Relaxed structures from a DFT study of these cases:
- O in place of one Al atom in the top plane of the Al(111) surface
- O in place of one Al atom 2.4 Å below the Al(111) surface
- O in place of one Al atom 4.7 Å below the Al(111) surface

They can include metastable forms, forms that only their symmetry keeps from distorting, and reference structures, such as a clean host or a free molecule. Many lattices were held, and may come from another functional. Learned potentials proposed many of the starting structures, and made any amorphous part.

A slab (41 Al and 1 O atoms), relaxed in rev-vdW-DF2 with the first 14 atoms held:
42
Lattice="7.553 0 0 -3.7765 6.5411 0 0 0 25.2" pbc="T T F"
Al 4.316 0.623 5.5
Al -0.54 1.557 5.5
Al 2.158 2.492 5.5
Al 4.856 3.426 5.5
Al 0 4.361 5.5
Al 2.697 5.295 5.5
Al -2.158 6.23 5.5
Al 5.935 0.311 7.831
Al 1.079 1.246 7.831
Al 3.776 2.18 7.831
Al -1.079 3.115 7.831
Al 1.618 4.049 7.831
Al 4.316 4.984 7.831
Al -0.54 5.918 7.831
Al 2.712 0.935 10.14
Al 3.246 3.733 10.138
Al 1.089 5.617 10.125
Al -3.755 6.54 10.137
Al 5.409 1.865 10.155
Al 0.555 2.803 10.155
Al -1.601 4.666 10.15
Al -0.525 1.535 12.481
Al 2.171 2.476 12.535
Al 4.844 3.434 12.507
Al 0.029 4.39 12.501
Al 2.715 5.292 12.522
Al -2.121 6.231 12.519
Al 4.343 0.626 12.569
Al -1.031 3.108 14.738
Al 1.058 1.214 14.899
Al 3.805 2.186 14.881
Al 1.682 4.065 14.857
Al 4.387 4.995 14.926
Al -0.525 5.896 14.934
Al 6.015 0.292 14.955
Al 5.172 1.697 17.218
Al 0.643 2.78 17.168
Al 3.251 3.814 17.213
Al 2.528 0.848 17.325
Al -1.623 4.605 17.335
Al 1.08 5.577 17.255
O -1.075 2.833 17.833

A slab (41 Al and 1 O atoms), relaxed in rev-vdW-DF2 with the first 14 atoms held:
42
Lattice="7.553 0 0 -3.7765 6.5411 0 0 0 25.2" pbc="T T F"
Al 4.316 0.623 5.5
Al -0.54 1.557 5.5
Al 2.158 2.492 5.5
Al 4.856 3.426 5.5
Al 0 4.361 5.5
Al 2.697 5.295 5.5
Al -2.158 6.23 5.5
Al 5.935 0.311 7.831
Al 1.079 1.246 7.831
Al 3.776 2.18 7.831
Al -1.079 3.115 7.831
Al 1.618 4.049 7.831
Al 4.316 4.984 7.831
Al -0.54 5.918 7.831
Al -0.001 0.005 10.133
Al 2.709 0.934 10.139
Al 5.391 1.878 10.14
Al 0.552 2.816 10.144
Al 3.238 3.736 10.143
Al -1.607 4.668 10.135
Al 1.073 5.61 10.139
Al 4.356 0.631 12.534
Al -0.514 1.564 12.484
Al 2.169 2.469 12.539
Al 4.87 3.436 12.509
Al 0.011 4.387 12.517
Al 2.718 5.278 12.498
Al -2.142 6.248 12.495
Al -1.048 3.139 14.823
Al 1.662 4.068 14.833
Al 5.992 0.329 14.866
Al 3.802 2.193 14.866
Al 4.345 5.039 14.871
Al -0.528 5.966 14.877
Al 1.041 1.218 15.062
O 1.166 1.407 16.965
Al 5.384 1.888 17.224
Al 0.48 3.065 17.165
Al 3.404 3.868 17.207
Al 1.298 5.64 17.22
Al 2.869 0.85 17.279
Al -1.556 4.728 17.28

A slab (41 Al and 1 O atoms), relaxed in rev-vdW-DF2 with the first 14 atoms held:
42
Lattice="7.553 0 0 -3.7765 6.5411 0 0 0 25.2" pbc="T T F"
Al 4.316 0.623 5.5
Al -0.54 1.557 5.5
Al 2.158 2.492 5.5
Al 4.856 3.426 5.5
Al 0 4.361 5.5
Al 2.697 5.295 5.5
Al -2.158 6.23 5.5
Al 5.935 0.311 7.831
Al 1.079 1.246 7.831
Al 3.776 2.18 7.831
Al -1.079 3.115 7.831
Al 1.618 4.049 7.831
Al 4.316 4.984 7.831
Al -0.54 5.918 7.831
Al 7.542 0.005 10.133
Al 0.535 2.804 10.138
Al 3.228 3.732 10.142
Al -1.617 4.669 10.147
Al 1.069 5.611 10.146
Al 2.697 0.933 10.152
Al 5.385 1.87 10.15
Al 4.315 0.627 12.542
Al -0.562 1.56 12.511
Al 2.138 2.473 12.543
Al -0.016 4.364 12.52
Al 2.681 5.291 12.516
Al -2.16 6.228 12.499
Al 4.819 3.426 12.554
Al -1.12 3.121 14.844
Al 1.594 4.028 14.845
Al 5.954 0.298 14.917
Al 1.043 1.223 14.908
Al 3.74 2.168 14.887
Al 4.288 5.03 14.865
Al -0.555 5.934 14.857
Al 5.42 1.912 17.215
Al 3.246 3.831 17.179
Al -1.699 4.724 17.169
Al 1.034 5.464 17.222
Al 2.67 0.932 17.306
Al 0.479 2.718 17.268
O 4.411 0.568 17.968

A slab (41 Al and 1 O atoms), relaxed in rev-vdW-DF2 with the first 14 atoms held:
42
Lattice="7.553 0 0 -3.7765 6.5411 0 0 0 25.2" pbc="T T F"
Al 4.316 0.623 5.5
Al -0.54 1.557 5.5
Al 2.158 2.492 5.5
Al 4.856 3.426 5.5
Al 0 4.361 5.5
Al 2.697 5.295 5.5
Al -2.158 6.23 5.5
Al 5.935 0.311 7.831
Al 1.079 1.246 7.831
Al 3.776 2.18 7.831
Al -1.079 3.115 7.831
Al 1.618 4.049 7.831
Al 4.316 4.984 7.831
Al -0.54 5.918 7.831
Al 5.398 1.864 10.133
Al 0.551 2.789 10.126
Al 3.247 3.73 10.125
Al -1.603 4.664 10.148
Al 1.081 5.6 10.115
Al 3.778 6.523 10.14
Al 2.691 0.929 10.151
Al 4.295 0.627 12.523
Al -0.53 1.549 12.5
Al 4.865 3.424 12.503
Al 0.014 4.325 12.535
Al 2.699 5.283 12.529
Al -2.156 6.228 12.495
Al 2.16 2.544 12.565
Al 5.989 0.269 14.833
Al -0.612 5.803 14.827
Al 1.155 1.294 14.91
Al 3.79 2.215 14.885
Al -1.029 3.047 14.885
Al 4.27 4.957 14.885
O 1.031 5.649 15.595
Al 3.256 3.708 17.246
Al 2.686 0.917 17.301
Al 5.406 1.846 17.332
Al 0.551 2.737 17.278
Al -1.629 4.622 17.317
Al 3.78 6.501 17.31
Al 1.072 5.515 17.434

A slab (41 Al and 1 O atoms), relaxed in rev-vdW-DF2 with the first 14 atoms held:
42
Lattice="7.553 0 0 -3.7765 6.5411 0 0 0 25.2" pbc="T T F"
Al 4.316 0.623 5.5
Al -0.54 1.557 5.5
Al 2.158 2.492 5.5
Al 4.856 3.426 5.5
Al 0 4.361 5.5
Al 2.697 5.295 5.5
Al -2.158 6.23 5.5
Al 5.935 0.311 7.831
Al 1.079 1.246 7.831
Al 3.776 2.18 7.831
Al -1.079 3.115 7.831
Al 1.618 4.049 7.831
Al 4.316 4.984 7.831
Al -0.54 5.918 7.831
Al 2.701 0.938 10.129
Al 5.392 1.887 10.111
Al 0.543 2.786 10.117
Al 3.24 3.741 10.114
Al -1.591 4.674 10.124
Al 1.084 5.615 10.115
Al -3.764 6.526 10.135
Al 4.322 0.658 12.528
Al -0.536 1.574 12.519
Al 4.868 3.465 12.53
Al 0.027 4.36 12.538
Al 2.665 5.279 12.476
Al -2.125 6.236 12.519
Al 2.178 2.514 12.564
O 2.755 5.404 14.292
Al 1.166 1.301 14.93
Al 3.776 2.267 14.95
Al -0.961 3.106 14.9
Al -0.524 5.897 14.937
Al 5.84 0.385 14.999
Al 4.369 4.961 15.003
Al 0.655 2.89 17.226
Al 1.124 5.659 17.35
Al 0.039 0.063 17.403
Al 2.758 1.013 17.393
Al 5.468 1.925 17.393
Al 3.302 3.834 17.357
Al -1.538 4.727 17.385

A slab (41 Al and 1 O atoms), relaxed in rev-vdW-DF2 with the first 14 atoms held:
42
Lattice="7.553 0 0 -3.7765 6.5411 0 0 0 25.2" pbc="T T F"
Al 4.316 0.623 5.5
Al -0.54 1.557 5.5
Al 2.158 2.492 5.5
Al 4.856 3.426 5.5
Al 0 4.361 5.5
Al 2.697 5.295 5.5
Al -2.158 6.23 5.5
Al 5.935 0.311 7.831
Al 1.079 1.246 7.831
Al 3.776 2.18 7.831
Al -1.079 3.115 7.831
Al 1.618 4.049 7.831
Al 4.316 4.984 7.831
Al -0.54 5.918 7.831
Al 2.7 0.938 10.14
Al 5.395 1.87 10.117
Al 0.541 2.799 10.14
Al 3.241 3.739 10.14
Al -1.616 4.669 10.14
Al 1.074 5.61 10.14
Al 3.773 6.54 10.139
Al 4.31 0.627 12.529
Al -0.542 1.554 12.527
Al 4.86 3.429 12.53
Al -2.16 6.233 12.488
Al 2.158 2.513 12.559
Al 0.013 4.353 12.556
Al 2.681 5.289 12.556
Al 5.923 0.258 14.878
Al 1.093 1.302 14.882
Al 3.734 2.218 14.883
Al -1.024 3.134 14.88
Al 4.257 4.968 14.878
Al -0.498 5.876 14.88
Al 0.419 2.742 17.187
Al 3.343 3.67 17.185
Al 1.087 5.739 17.182
Al 0.038 0.049 17.294
Al 2.719 0.878 17.295
Al -1.683 4.685 17.292
Al 5.392 1.872 17.424
O 1.613 4.049 17.658

A slab (41 Al and 1 O atoms), relaxed in rev-vdW-DF2 with the first 14 atoms held:
42
Lattice="7.553 0 0 -3.7765 6.5411 0 0 0 25.2" pbc="T T F"
Al 4.316 0.623 5.5
Al -0.54 1.557 5.5
Al 2.158 2.492 5.5
Al 4.856 3.426 5.5
Al 0 4.361 5.5
Al 2.697 5.295 5.5
Al -2.158 6.23 5.5
Al 5.935 0.311 7.831
Al 1.079 1.246 7.831
Al 3.776 2.18 7.831
Al -1.079 3.115 7.831
Al 1.618 4.049 7.831
Al 4.316 4.984 7.831
Al -0.54 5.918 7.831
Al 0.003 0 10.098
Al 0.537 2.802 10.08
Al 3.232 3.743 10.096
Al -1.623 4.669 10.097
Al 2.714 0.931 10.159
Al 5.382 1.859 10.156
Al 1.071 5.623 10.159
Al -0.573 1.576 12.488
Al 2.147 2.459 12.487
Al 4.824 3.406 12.458
Al 0.024 4.374 12.489
Al 2.69 5.326 12.46
Al -2.133 6.217 12.461
O 4.31 0.622 14.259
Al 6.013 0.299 14.805
Al 3.738 2.258 14.805
Al -0.596 5.849 14.81
Al 1.085 1.261 14.897
Al -1.082 3.094 14.898
Al 1.59 4.049 14.898
Al 4.31 4.983 14.86
Al 7.493 0 17.291
Al 2.681 0.912 17.28
Al 5.376 1.882 17.279
Al 0.532 2.798 17.346
Al 3.25 3.686 17.291
Al -1.597 4.709 17.296
Al 1.09 5.604 17.277

A slab (41 Al and 1 O atoms), relaxed in rev-vdW-DF2 with the first 14 atoms held:
42
Lattice="7.553 0 0 -3.7765 6.5411 0 0 0 25.2" pbc="T T F"
Al 4.316 0.623 5.5
Al -0.54 1.557 5.5
Al 2.158 2.492 5.5
Al 4.856 3.426 5.5
Al 0 4.361 5.5
Al 2.697 5.295 5.5
Al -2.158 6.23 5.5
Al 5.935 0.311 7.831
Al 1.079 1.246 7.831
Al 3.776 2.18 7.831
Al -1.079 3.115 7.831
Al 1.618 4.049 7.831
Al 4.316 4.984 7.831
Al -0.54 5.918 7.831
Al 0.004 0.022 10.135
Al 5.364 1.846 10.126
Al 0.558 2.803 10.127
Al 3.244 3.764 10.134
Al -1.621 4.684 10.134
Al 2.715 0.933 10.163
Al 1.079 5.617 10.168
O 5.455 1.957 11.945
Al -0.48 1.521 12.648
Al 2.157 2.49 12.597
Al 4.788 3.496 12.643
Al 0.071 4.435 12.598
Al 2.701 5.345 12.598
Al -2.052 6.258 12.573
Al 5.973 0.359 14.917
Al 1.128 1.289 14.946
Al 3.805 2.204 14.904
Al -1.045 3.183 14.922
Al 1.675 4.101 14.942
Al 4.351 5.043 14.923
Al -0.446 6.004 14.86
Al 0.025 0.039 17.297
Al 2.72 0.943 17.312
Al 5.436 1.937 17.301
Al 0.579 2.852 17.329
Al 3.295 3.762 17.293
Al -1.592 4.742 17.285
Al 1.143 5.63 17.306
